Relaxed point defects in Mg30CdZnO32 (P4/mmm)

Each is one defect in a periodic cell, named by the atoms that it adds and removes. Nearby atoms may have rearranged, and its site needn't be the most stable one. Unless it was free, the lattice is the bulk crystal's, which may come from another functional.

O in place of one Cd atom (CdMg60O65Zn2, charge -1, atomic moments summing to 0.9 μB), loosely relaxed in r2SCAN:
128
Lattice="-8.4554 -8.4554 0 8.4554 -8.4554 0 0 -8.4554 8.4581" pbc="T T T"
Mg 2.109 -14.803 0.012
O -2.115 -12.687 0
Mg -6.337 -10.569 0.006
Mg -2.104 -10.576 0.001
O 0.001 -10.59 0.003
Mg -4.236 -8.454 0.013
O -2.135 -8.455 0.024
Mg 0.023 -8.453 0.001
O 2.145 -8.458 0.012
O -4.229 -6.339 0.004
Mg -2.105 -6.328 0.005
O 0.007 -6.323 0.01
O 4.237 -6.344 0.001
O -2.116 -4.227 0.003
O 0.033 -16.917 1.922
O 0.005 -8.46 1.995
Mg 6.396 -8.478 2.007
Mg 0.012 -18.999 2.139
Mg -4.204 -14.8 2.119
O -2.106 -14.821 2.129
O 2.114 -14.797 2.115
Mg 4.211 -14.806 2.12
Mg -6.338 -12.677 2.115
O -4.218 -12.688 2.078
Mg -2.104 -12.685 2.111
O 0 -12.683 2.093
Mg 2.109 -12.7 2.116
O 4.227 -12.688 2.079
O -6.334 -10.578 2.109
Mg -4.235 -10.567 2.119
O -2.111 -10.569 2.119
Mg 0.004 -10.598 2.089
O 2.124 -10.567 2.122
Mg 4.241 -10.58 2.106
O 6.332 -10.598 2.089
O -4.231 -8.458 2.094
Mg -2.143 -8.457 2.095
Mg 2.142 -8.459 2.087
O 4.274 -8.463 2.117
O 2.127 -6.352 2.122
O -2.111 -6.346 2.119
Mg 0.008 -6.325 2.088
Mg -2.11 -4.238 2.099
O 0.004 -4.238 2.093
Mg 2.075 -16.915 2.174
Mg 0.005 -14.851 2.179
O -1.112 -17.265 3.872
O 0.029 -19.21 4.224
Mg 2.074 -18.963 4.226
O 2.234 -16.919 4.224
Mg 4.205 -16.912 4.229
Mg 2.037 -14.874 4.228
Mg -6.314 -14.774 4.228
O -4.214 -14.809 4.233
O 4.226 -14.812 4.227
Mg 6.312 -14.788 4.226
O -0.011 -14.646 4.233
O -6.348 -12.689 4.226
Zn -4.244 -12.663 4.233
O -2.11 -12.66 4.231
Mg 0.018 -12.685 4.232
O 2.119 -12.677 4.227
Zn 4.212 -12.716 4.226
O 6.353 -12.712 4.225
O 0.007 -10.69 4.226
Mg 6.388 -10.676 4.209
O -4.23 -10.562 4.228
Mg -2.142 -10.592 4.227
Mg 2.144 -10.6 4.226
O 4.276 -10.537 4.222
O -2.238 -8.461 4.223
Cd -0.007 -8.465 4.221
O 2.224 -8.461 4.226
Mg 4.176 -8.459 4.225
O 0.006 -6.24 4.226
Mg 0.014 -4.261 4.226
Mg -2.055 -14.696 4.254
O -2.313 -16.706 4.447
Mg -2.105 -21.143 6.348
Mg 2.108 -21.126 6.339
Mg -4.205 -19.022 6.341
O -2.107 -19.016 6.32
Mg 0.004 -18.962 6.294
O 2.112 -19.027 6.341
Mg 4.211 -19.019 6.338
Mg 2.043 -16.913 6.274
Mg 0 -14.856 6.286
O -6.339 -14.802 6.334
Mg -4.214 -14.793 6.348
O 2.116 -14.797 6.341
Mg 4.213 -14.81 6.333
O 6.345 -14.804 6.334
Mg 2.114 -12.7 6.338
O -2.111 -10.569 6.336
O 2.128 -10.567 6.329
Mg 0.004 -23.233 6.363
O -0.001 -21.146 6.358
Mg -6.311 -16.912 6.367
O -4.213 -16.907 6.359
Mg -2.054 -16.887 6.449
O 4.228 -16.914 6.359
Mg 6.313 -16.915 6.352
O -2.117 -14.762 6.378
O -4.23 -12.68 6.38
Mg -2.106 -12.68 6.359
O 0.007 -12.676 6.365
O 4.238 -12.684 6.374
Mg 0.008 -10.6 6.359
O 0.008 -8.461 6.445
O -0.01 -16.909 6.499
O 0 -23.24 8.45
Mg 2.111 -19.022 8.443
O -6.317 -16.914 8.449
Mg 4.221 -16.913 8.437
O 6.329 -16.918 8.43
Mg 2.114 -14.804 8.443
Mg -2.108 -10.587 8.447
O 0.006 -10.591 8.446
Mg 0.022 -8.459 8.424
Mg -2.103 -23.252 8.454
Mg 0.007 -21.141 8.457
O 2.117 -21.14 8.457
Mg 4.222 -21.141 8.457
O -4.218 -19.028 8.455
O 4.228 -19.027 8.456
Mg 0.011 -12.69 8.452
O 2.127 -12.686 8.456
Mg 4.229 -12.686 8.456

O in place of one Cd atom (CdMg60O65Zn2, charge -3, atomic moments summing to 0.9 μB), loosely relaxed in r2SCAN:
128
Lattice="-8.4554 -8.4554 0 8.4554 -8.4554 0 0 -8.4554 8.4581" pbc="T T T"
Mg -2.101 -14.823 0.04
Mg -6.349 -10.56 0.024
O 0.002 -10.586 0.003
O 4.233 -10.571 0.005
Mg 6.361 -10.541 0.05
O 2.141 -8.455 0.005
Mg 4.246 -8.454 0.029
Mg 8.443 -8.462 0.011
Mg -6.345 -6.349 0.003
O 0.003 -6.316 0.003
O 4.233 -6.339 0.003
O -2.118 -4.22 0.005
Mg 0.002 -4.223 0.014
O 0.005 -2.135 0.001
O 0.057 -16.875 1.93
O -0.008 -8.462 1.987
Mg -4.201 -14.819 2.143
O 2.126 -14.784 2.112
O -2.098 -14.746 2.105
Mg -6.349 -12.675 2.126
O -4.217 -12.671 2.056
Mg -2.105 -12.676 2.089
O 0.008 -12.67 2.085
Mg 2.11 -12.693 2.106
O 4.228 -12.685 2.077
O -6.3 -10.572 2.097
Mg -4.227 -10.564 2.091
O -2.11 -10.563 2.111
Mg -0.001 -10.598 2.072
O 2.106 -10.574 2.119
O 6.325 -10.604 2.123
Mg 4.237 -10.545 2.104
O -4.221 -8.452 2.083
Mg -2.146 -8.458 2.067
Mg 2.122 -8.458 2.069
O 4.17 -8.464 2.093
O -2.119 -6.353 2.114
O 2.097 -6.355 2.107
Mg -4.241 -6.349 2.105
Mg -0.003 -6.333 2.066
O -0.002 -4.279 2.079
Mg -2.094 -4.234 2.095
Mg 2.066 -16.911 2.166
Mg 0.007 -14.843 2.167
Mg 0.013 -18.916 2.298
Mg -1.912 -16.918 2.442
O 0.276 -19.409 4.201
O 2.264 -16.915 4.225
Mg 4.215 -16.907 4.224
O -2.566 -16.49 4.238
Mg 2.036 -14.877 4.227
Mg -6.334 -14.775 4.227
O 4.228 -14.809 4.225
Mg 6.306 -14.791 4.226
O -4.331 -14.704 4.226
Mg -2.07 -14.68 4.23
O 0.004 -14.631 4.227
O -6.303 -12.745 4.224
Zn -4.249 -12.674 4.225
Mg 0.014 -12.683 4.226
O 2.109 -12.678 4.226
Zn 4.201 -12.714 4.226
O 6.346 -12.726 4.226
O -2.101 -12.641 4.228
O -0.001 -10.693 4.226
Mg 6.307 -10.695 4.223
O -4.209 -10.558 4.225
Mg -2.142 -10.592 4.226
Mg 2.127 -10.604 4.227
O 4.219 -10.564 4.226
Mg -6.301 -10.535 4.219
O -2.244 -8.46 4.222
Cd -0.028 -8.478 4.226
O 2.177 -8.468 4.229
Mg 4.112 -8.439 4.225
O -0.01 -6.27 4.224
Mg 0.031 -4.325 4.226
O -0.934 -17.695 4.251
Mg -0.005 -18.862 6.086
Mg -1.949 -16.906 6.056
Mg 2.098 -21.12 6.323
O -2.135 -19.063 6.333
Mg -4.216 -19.003 6.347
O 2.146 -19.018 6.343
Mg 2.069 -16.905 6.287
O -6.357 -14.808 6.346
Mg -4.205 -14.812 6.31
Mg 0.006 -14.843 6.286
O 2.13 -14.782 6.341
Mg 4.218 -14.805 6.347
O 6.339 -14.81 6.336
Mg 2.113 -12.694 6.345
O -2.108 -10.562 6.34
O 2.107 -10.574 6.335
Mg -0.001 -23.244 6.385
O -0.003 -21.19 6.361
Mg -2.09 -21.145 6.358
Mg 4.225 -19.015 6.358
Mg -6.332 -16.911 6.385
O -4.282 -16.917 6.364
O 4.235 -16.908 6.365
Mg 6.31 -16.914 6.379
O -2.102 -14.737 6.355
O -4.22 -12.666 6.395
Mg -2.107 -12.671 6.366
O 0.009 -12.668 6.367
O 4.231 -12.687 6.374
Mg 0 -10.598 6.381
O 0.056 -16.859 6.529
O -0.002 -8.464 6.465
O -2.116 -21.136 8.449
Mg 0.001 -21.126 8.43
O -4.22 -19.029 8.446
Mg -2.089 -19.001 8.401
Mg 2.095 -19.012 8.421
O -6.316 -16.911 8.45
Mg -4.214 -16.909 8.425
Mg -0.01 -16.919 8.443
O 6.327 -16.912 8.439
Mg -2.103 -14.817 8.415
Mg 2.111 -14.806 8.45
O 0.004 -23.229 8.451
O 2.118 -21.135 8.452
O -2.131 -16.91 8.457
O -4.225 -14.791 8.45
Mg -4.228 -12.681 8.453
O 2.121 -12.683 8.455
Mg 4.231 -12.685 8.457

O in place of one Zn atom (Cd2Mg60O65Zn, charge +2), loosely relaxed in r2SCAN:
128
Lattice="-8.4554 -8.4554 0 8.4554 -8.4554 0 0 -8.4554 8.4581" pbc="T T T"
O -0.001 -14.777 0.003
Mg -6.345 -10.564 0.015
O -0.001 -10.589 0.002
O 4.221 -10.582 0.005
Mg 6.337 -10.572 0.006
O -2.134 -8.455 -0.001
Mg -0.008 -8.454 0
O 6.321 -8.455 0
O -4.234 -6.329 0.005
Mg -2.118 -6.338 0.006
Mg 2.111 -6.347 0.016
O -2.131 -4.228 0.007
Mg -0.017 -4.227 0.022
O 2.123 -4.228 0.016
Mg -4.224 -12.683 0.063
O -0.001 -16.903 2.002
Mg 2.107 -12.683 1.996
O 0 -8.465 2.003
O -2.111 -14.791 2.128
Mg 0 -14.779 2.086
O 2.12 -14.776 2.138
O -4.234 -12.683 2.095
Mg -2.137 -12.683 2.106
O 0.02 -12.683 2.129
O 4.194 -12.684 2.063
O -6.34 -10.568 2.118
Mg -4.233 -10.574 2.113
O -2.111 -10.575 2.128
Mg 0 -10.587 2.086
O 2.12 -10.591 2.138
Mg 4.234 -10.568 2.12
O 6.333 -10.57 2.122
Mg -6.327 -8.469 2.081
O -4.236 -8.46 2.102
Mg -2.139 -8.451 2.088
O 4.219 -8.451 2.102
Mg 6.315 -8.46 2.088
Mg 2.128 -8.442 2.08
Mg -4.222 -6.343 2.119
O -2.122 -6.341 2.122
Mg -0.004 -6.316 2.098
O 2.115 -6.343 2.119
Mg 4.222 -6.336 2.113
O 0.004 -4.228 2.094
Mg 2.102 -4.228 2.122
Mg -0.004 -2.14 2.099
Mg 6.33 -12.683 2.172
O 0.008 -19.126 4.23
O -2.236 -16.92 4.228
Cd -0.024 -16.913 4.228
O 2.216 -16.924 4.229
Mg -4.233 -16.837 4.229
Mg 2.137 -14.893 4.227
O 4.205 -14.885 4.227
Mg -6.337 -14.766 4.23
O -4.236 -14.8 4.229
Mg -2.159 -14.776 4.228
O 0.054 -14.654 4.229
Mg 6.303 -14.719 4.227
Mg -8.446 -12.684 4.23
O -6.357 -12.683 4.231
Zn -4.259 -12.683 4.231
O -2.137 -12.683 4.229
Mg -0.16 -12.683 4.23
O 2.369 -12.683 4.228
O 3.741 -12.684 4.242
O 6.446 -12.683 4.231
O 0.054 -10.711 4.228
Mg -6.337 -10.601 4.23
O -4.237 -10.566 4.229
Mg -2.16 -10.589 4.228
Mg 6.302 -10.647 4.227
Mg 2.138 -10.472 4.227
O 4.206 -10.48 4.227
Mg -4.232 -8.529 4.229
Cd -0.024 -8.454 4.228
O -2.236 -8.447 4.228
O 2.216 -8.442 4.228
O 0.009 -6.242 4.231
Mg 2.104 -21.138 6.341
Mg -4.221 -19.018 6.335
O -2.123 -19.025 6.334
O 2.114 -19.023 6.339
Mg 4.222 -19.03 6.346
O -6.341 -14.799 6.339
Mg -4.233 -14.791 6.346
O -2.111 -14.792 6.327
O 2.122 -14.772 6.318
Mg 4.234 -14.803 6.336
O 6.333 -14.796 6.334
O 0.021 -12.682 6.329
Mg 6.338 -12.683 6.283
O -2.111 -10.574 6.327
O 2.122 -10.593 6.318
Mg -0.003 -23.228 6.36
O 0.005 -21.139 6.366
Mg -0.004 -19.049 6.359
Mg -6.327 -16.897 6.375
O -4.236 -16.905 6.354
Mg -2.14 -16.914 6.37
Mg 2.129 -16.924 6.374
O 4.22 -16.916 6.354
Mg 6.316 -16.907 6.37
Mg -0.001 -14.777 6.371
O -4.232 -12.683 6.365
Mg -2.135 -12.683 6.355
O 4.2 -12.683 6.384
Mg -0.001 -10.588 6.372
O 0.001 -16.901 6.455
Mg 2.102 -12.683 6.462
O 0.001 -8.464 6.454
Mg -0.013 -21.139 8.434
O 2.12 -21.138 8.441
Mg 2.111 -19.019 8.443
Mg -6.344 -14.803 8.443
Mg -4.225 -12.683 8.399
O -2.131 -21.138 8.45
O -4.233 -19.04 8.451
Mg -2.117 -19.026 8.451
O -6.327 -16.913 8.457
Mg -4.227 -16.911 8.457
O 2.128 -16.909 8.456
Mg 4.229 -16.911 8.457
Mg 8.447 -16.912 8.456
O 0 -14.777 8.455
O 4.222 -14.782 8.45
Mg 6.338 -14.796 8.451
O 0 -10.589 8.456

O in place of one Zn atom (Cd2Mg60O65Zn, charge -2), loosely relaxed in r2SCAN:
128
Lattice="-8.4554 -8.4554 0 8.4554 -8.4554 0 0 -8.4554 8.4581" pbc="T T T"
Mg -4.198 -12.683 0.035
O -2.093 -12.683 0.022
O -4.218 -10.561 0.027
Mg 6.336 -10.576 0.01
Mg -6.327 -10.549 0.02
O -6.324 -8.453 0.004
O -2.119 -8.456 0
Mg 0.002 -8.452 0
O 2.131 -8.457 0.004
Mg 4.238 -8.461 0.003
O 6.337 -8.455 0
Mg -4.218 -8.45 0.003
Mg 2.129 -6.361 0.02
Mg -2.119 -6.335 0.01
O 0.007 -6.332 0.012
O 4.237 -6.349 0.026
Mg -0.017 -4.228 0.025
O 0.007 -2.124 0.011
Mg 0.002 -0.003 0
O 2.109 -4.228 0.062
Mg 2.172 -12.683 1.937
O 4.301 -12.683 1.868
O 0.004 -16.91 1.991
O 0.004 -8.457 1.99
O -2.107 -14.79 2.116
Mg 0.018 -14.779 2.099
O 2.106 -14.807 2.084
Mg -6.345 -12.683 2.122
O -4.222 -12.683 2.093
Mg -2.109 -12.683 2.101
O 0.026 -12.684 2.093
O -6.336 -10.564 2.127
Mg -4.221 -10.559 2.112
O -2.107 -10.576 2.116
Mg 0.017 -10.587 2.099
O 2.106 -10.559 2.084
O 6.356 -10.563 2.118
O -4.22 -8.469 2.086
Mg 2.153 -8.477 2.108
Mg 6.317 -8.469 2.103
Mg -6.303 -8.434 2.108
Mg -2.138 -8.442 2.104
O 4.235 -8.442 2.086
Mg 4.234 -6.352 2.111
O -2.099 -6.348 2.118
Mg -0.005 -6.321 2.109
O 2.12 -6.347 2.126
O 0.012 -4.228 2.096
Mg -0.005 -2.135 2.109
Mg 4.232 -14.7 2.191
Mg 6.295 -12.683 2.167
Mg 4.232 -10.666 2.192
O 2.904 -12.683 3.708
O 0.025 -19.133 4.23
Mg -4.215 -16.904 4.229
O -2.21 -16.878 4.228
Cd 0.014 -16.901 4.231
O 2.236 -16.921 4.232
O 4.26 -14.959 4.246
Mg -6.324 -14.79 4.229
O -4.226 -14.805 4.228
Mg -2.134 -14.794 4.228
O -0.029 -14.677 4.22
Mg 2.25 -14.668 4.231
Mg 6.26 -14.712 4.229
O -6.347 -12.683 4.227
Zn -4.234 -12.683 4.225
O -2.129 -12.683 4.226
Mg -0.123 -12.683 4.223
O 6.463 -12.683 4.228
Mg 8.451 -12.683 4.229
O -0.029 -10.688 4.219
Mg 2.249 -10.698 4.232
Mg 6.26 -10.654 4.229
Mg -6.324 -10.576 4.229
O -4.226 -10.562 4.228
Mg -2.134 -10.572 4.228
O 4.26 -10.407 4.247
Mg -4.215 -8.462 4.229
O -2.21 -8.488 4.228
Cd 0.014 -8.465 4.231
O 2.236 -8.445 4.232
O 0.025 -6.233 4.232
O 1.741 -12.683 4.662
O -2.103 -19.02 6.345
O 2.117 -19.02 6.331
Mg 4.234 -19.013 6.345
O -6.339 -14.801 6.331
Mg -4.222 -14.808 6.345
O -2.112 -14.795 6.335
O 6.352 -14.801 6.345
Mg 4.236 -14.737 6.291
Mg -6.347 -12.683 6.332
Mg 6.269 -12.683 6.277
O -2.112 -10.57 6.335
Mg 4.236 -10.628 6.291
Mg -0.007 -23.229 6.352
O 0.01 -21.138 6.36
Mg -0.007 -19.048 6.351
Mg -6.302 -16.929 6.356
O -4.217 -16.894 6.376
Mg -2.134 -16.915 6.355
Mg 2.153 -16.892 6.356
O 4.238 -16.927 6.376
Mg 6.322 -16.906 6.355
Mg 0.02 -14.759 6.361
O 2.125 -14.813 6.383
O -4.223 -12.683 6.354
Mg -2.11 -12.683 6.362
O -0.046 -12.683 6.417
Mg 0.02 -10.607 6.36
O 2.125 -10.552 6.384
O 0.008 -16.906 6.469
Mg 2.189 -12.683 6.517
O 4.228 -12.683 6.524
O 0.008 -8.459 6.469
Mg -0.013 -21.138 8.43
O 2.106 -21.138 8.393
Mg -2.116 -19.027 8.449
Mg 2.131 -19.007 8.44
O 4.232 -19.013 8.426
Mg -6.324 -14.815 8.44
O -4.223 -14.808 8.425
Mg 6.34 -14.795 8.449
Mg -4.192 -12.683 8.399
O -2.09 -12.683 8.434
O 0.005 -23.237 8.453
O 0.005 -19.04 8.452

O in place of one Zn atom (Cd2Mg60O65Zn, charge -4), loosely relaxed in r2SCAN:
128
Lattice="-8.4554 -8.4554 0 8.4554 -8.4554 0 0 -8.4554 8.4581" pbc="T T T"
Mg 2.134 -14.775 0.015
O -2.089 -12.683 0.039
Mg 2.135 -10.59 0.016
Mg 6.321 -10.588 0.013
O -4.228 -10.545 0.038
O 2.121 -8.456 -0.001
O 4.226 -6.362 0.036
Mg -2.135 -6.321 0.017
O 2.092 -4.228 0.035
Mg -4.227 -12.681 0.093
O 4.231 -12.682 1.733
O -0.003 -16.91 1.982
O -0.002 -8.455 1.982
O -2.125 -14.786 2.115
Mg 0.009 -14.756 2.114
O 2.115 -14.792 2.127
O -4.229 -12.684 2.101
Mg -2.103 -12.681 2.095
O -0.046 -12.682 2.067
O -6.334 -10.577 2.113
Mg -4.228 -10.559 2.094
O -2.123 -10.576 2.111
Mg 0.012 -10.609 2.115
O 2.119 -10.575 2.128
O 6.337 -10.572 2.124
O -4.23 -8.502 2.068
Mg 2.153 -8.468 2.115
Mg 6.298 -8.465 2.111
Mg -6.303 -8.442 2.115
Mg -2.156 -8.441 2.114
O 4.225 -8.409 2.069
Mg 4.225 -6.352 2.093
O -2.122 -6.333 2.129
Mg -0.015 -6.301 2.112
O 2.119 -6.333 2.114
O 0.046 -4.227 2.068
Mg 2.103 -4.227 2.093
Mg -0.012 -2.153 2.111
Mg 2.257 -12.684 2.25
Mg 6.201 -12.679 2.246
Mg 4.223 -14.652 2.251
Mg 4.228 -10.716 2.253
O 0.071 -19.125 4.226
O 2.216 -16.988 4.229
Cd 0.001 -16.907 4.228
Mg -4.229 -16.804 4.226
O -2.216 -16.833 4.225
O 4.232 -15.159 4.23
Mg -6.328 -14.781 4.227
O -4.229 -14.774 4.225
Mg -2.131 -14.78 4.228
O -0.079 -14.695 4.226
Mg 2.305 -14.604 4.227
Mg 6.156 -14.611 4.229
Mg -8.362 -12.682 4.224
O -6.33 -12.682 4.225
Zn -4.233 -12.683 4.221
O -2.14 -12.682 4.226
Mg -0.112 -12.682 4.227
O 1.745 -12.682 4.228
O 4.19 -12.691 4.198
O 6.686 -12.679 4.232
Mg 2.304 -10.761 4.228
O -0.079 -10.668 4.226
Mg 6.165 -10.743 4.224
Mg -6.329 -10.584 4.226
O -4.23 -10.592 4.225
Mg -2.131 -10.584 4.225
O 4.233 -10.209 4.23
Mg -4.228 -8.564 4.227
O -2.215 -8.534 4.225
Cd -0.001 -8.456 4.227
O 2.215 -8.377 4.228
O 0.073 -6.238 4.226
Mg 4.229 -14.657 6.204
Mg 2.249 -12.681 6.206
Mg 6.213 -12.684 6.216
Mg 4.225 -10.709 6.204
Mg -0.012 -23.213 6.34
Mg -0.013 -19.061 6.342
O -2.12 -19.03 6.325
O 2.118 -19.032 6.338
Mg -6.301 -16.922 6.34
Mg -2.154 -16.923 6.34
Mg 2.154 -16.897 6.34
Mg 6.299 -16.901 6.338
O -6.335 -14.787 6.339
O -2.124 -14.79 6.341
Mg 0.01 -14.756 6.338
O 2.119 -14.789 6.327
O 6.338 -14.794 6.329
O -4.226 -12.681 6.339
O -2.126 -10.58 6.338
Mg 0.008 -10.61 6.338
O 2.116 -10.573 6.326
O 0.044 -21.137 6.385
Mg 2.103 -21.137 6.357
Mg 4.224 -19.013 6.357
O 4.226 -16.957 6.387
O -4.227 -16.862 6.385
Mg -4.23 -14.805 6.357
Mg -2.103 -12.685 6.357
O -0.048 -12.683 6.388
O 0.001 -16.909 6.473
O 0 -8.455 6.472
O 4.232 -12.682 6.697
Mg -4.23 -12.682 8.343
O 2.089 -21.138 8.412
Mg -2.134 -19.043 8.437
O 4.227 -19.001 8.412
O -4.229 -14.82 8.412
Mg 2.131 -14.779 8.438
Mg 6.321 -14.778 8.44
O -2.092 -12.682 8.414
Mg 2.133 -10.587 8.437
O -0.001 -23.245 8.456
Mg 0.001 -21.138 8.457
O 0 -19.031 8.457
O -6.335 -16.909 8.457
Mg -4.229 -16.909 8.456
O -2.123 -16.91 8.455
Mg -0.001 -16.91 8.457
Mg 4.227 -16.91 8.457
O 6.333 -16.91 8.454
O -0.002 -14.789 8.455
Mg -0.002 -12.682 8.455
O 0 -10.576 8.455
Mg -0.001 -8.455 8.456

O in place of one Zn atom (Cd2Mg60O65Zn, charge -1, atomic moments summing to 0.9 μB), loosely relaxed in r2SCAN:
128
Lattice="-8.4554 -8.4554 0 8.4554 -8.4554 0 0 -8.4554 8.4581" pbc="T T T"
Mg -0.001 -16.907 0.002
O 0.008 -14.779 0.001
Mg -4.203 -12.683 0.036
O -2.097 -12.683 0.03
Mg -6.33 -10.554 0.021
O -4.223 -10.561 0.026
O 0.008 -10.587 0.002
Mg -4.218 -8.455 -0.001
O -2.12 -8.458 0.002
Mg -0.001 -8.458 0.001
O 2.131 -8.463 0.007
Mg 4.237 -8.455 -0.001
O 6.336 -8.452 0.001
O -6.324 -8.448 0.006
Mg 2.126 -6.357 0.021
Mg -2.114 -6.336 0.003
O 0.007 -6.333 0.008
O 4.232 -6.349 0.026
Mg -0.015 -4.227 0.018
Mg -2.115 -2.119 0.003
O 0.007 -2.122 0.008
O 2.103 -4.228 0.058
O 4.306 -12.684 1.861
O 0.009 -16.901 1.996
Mg 2.215 -12.684 1.957
O 0.009 -8.466 1.996
O -2.102 -14.792 2.124
Mg 0.016 -14.772 2.096
O 2.119 -14.778 2.124
Mg -6.346 -12.683 2.124
O -4.22 -12.683 2.094
Mg -2.109 -12.683 2.108
O 0.044 -12.684 2.111
O -6.339 -10.564 2.124
Mg -4.224 -10.563 2.113
O -2.102 -10.575 2.123
Mg 0.017 -10.595 2.097
O 2.119 -10.59 2.125
O 6.349 -10.561 2.115
O -4.226 -8.462 2.089
Mg 2.147 -8.461 2.097
Mg 6.315 -8.464 2.101
Mg -6.308 -8.45 2.096
Mg -2.14 -8.447 2.101
O 4.229 -8.449 2.09
O -2.106 -6.35 2.115
Mg -0.007 -6.315 2.108
O 2.116 -6.346 2.124
Mg 4.231 -6.348 2.113
O 0.01 -4.228 2.09
Mg -0.007 -2.14 2.108
Mg 4.243 -14.724 2.152
Mg 6.299 -12.683 2.161
Mg 4.244 -10.643 2.152
O 3.06 -12.685 3.818
O 0.022 -19.137 4.23
Mg -4.224 -16.894 4.226
O -2.229 -16.893 4.229
Cd -0.015 -16.921 4.231
O 2.223 -16.933 4.232
Mg 2.179 -14.855 4.249
O 4.212 -14.922 4.229
Mg -6.328 -14.778 4.23
O -4.226 -14.804 4.229
Mg -2.137 -14.791 4.228
O 0.018 -14.678 4.233
Mg 6.256 -14.701 4.224
O -6.349 -12.683 4.229
Zn -4.24 -12.683 4.222
O -2.111 -12.683 4.228
Mg -0.1 -12.683 4.221
O 6.45 -12.683 4.227
Mg 8.446 -12.683 4.229
O 0.018 -10.688 4.232
Mg 6.256 -10.665 4.224
Mg -6.328 -10.588 4.229
O -4.226 -10.562 4.228
Mg -2.137 -10.575 4.227
Mg 2.179 -10.511 4.25
O 4.212 -10.444 4.231
Mg -4.224 -8.472 4.226
O -2.229 -8.473 4.229
Cd -0.015 -8.445 4.231
O 2.223 -8.433 4.232
O 0.022 -6.229 4.231
O 1.886 -12.682 4.569
O -2.115 -19.025 6.337
O 2.116 -19.024 6.334
Mg 4.232 -19.016 6.343
O -6.339 -14.798 6.335
Mg -4.223 -14.806 6.344
O -2.106 -14.799 6.329
O 6.34 -14.797 6.337
Mg 4.229 -14.73 6.305
Mg -6.346 -12.683 6.335
Mg 6.27 -12.683 6.28
O -2.106 -10.567 6.328
Mg 4.229 -10.635 6.305
Mg -0.01 -23.22 6.353
O 0.011 -21.139 6.365
Mg -0.009 -19.057 6.353
Mg -6.31 -16.907 6.372
O -4.226 -16.905 6.366
Mg -2.141 -16.922 6.359
Mg 2.146 -16.914 6.372
O 4.23 -16.917 6.365
Mg 6.314 -16.899 6.359
Mg 0.009 -14.771 6.373
O 2.115 -14.808 6.359
O -4.219 -12.683 6.352
Mg -2.104 -12.683 6.351
O -0.003 -12.683 6.376
Mg 0.009 -10.594 6.374
O 2.115 -10.556 6.36
O 0.007 -16.911 6.465
Mg 2.182 -12.682 6.518
O 4.218 -12.682 6.52
O 0.007 -8.454 6.466
Mg -0.01 -21.138 8.437
O 2.112 -21.139 8.408
Mg -2.116 -19.032 8.449
Mg 2.131 -19.019 8.439
O 4.233 -19.01 8.428
Mg -6.324 -14.803 8.439
O -4.222 -14.812 8.427
Mg 6.339 -14.79 8.449
Mg -4.186 -12.683 8.391
O -2.084 -12.683 8.417
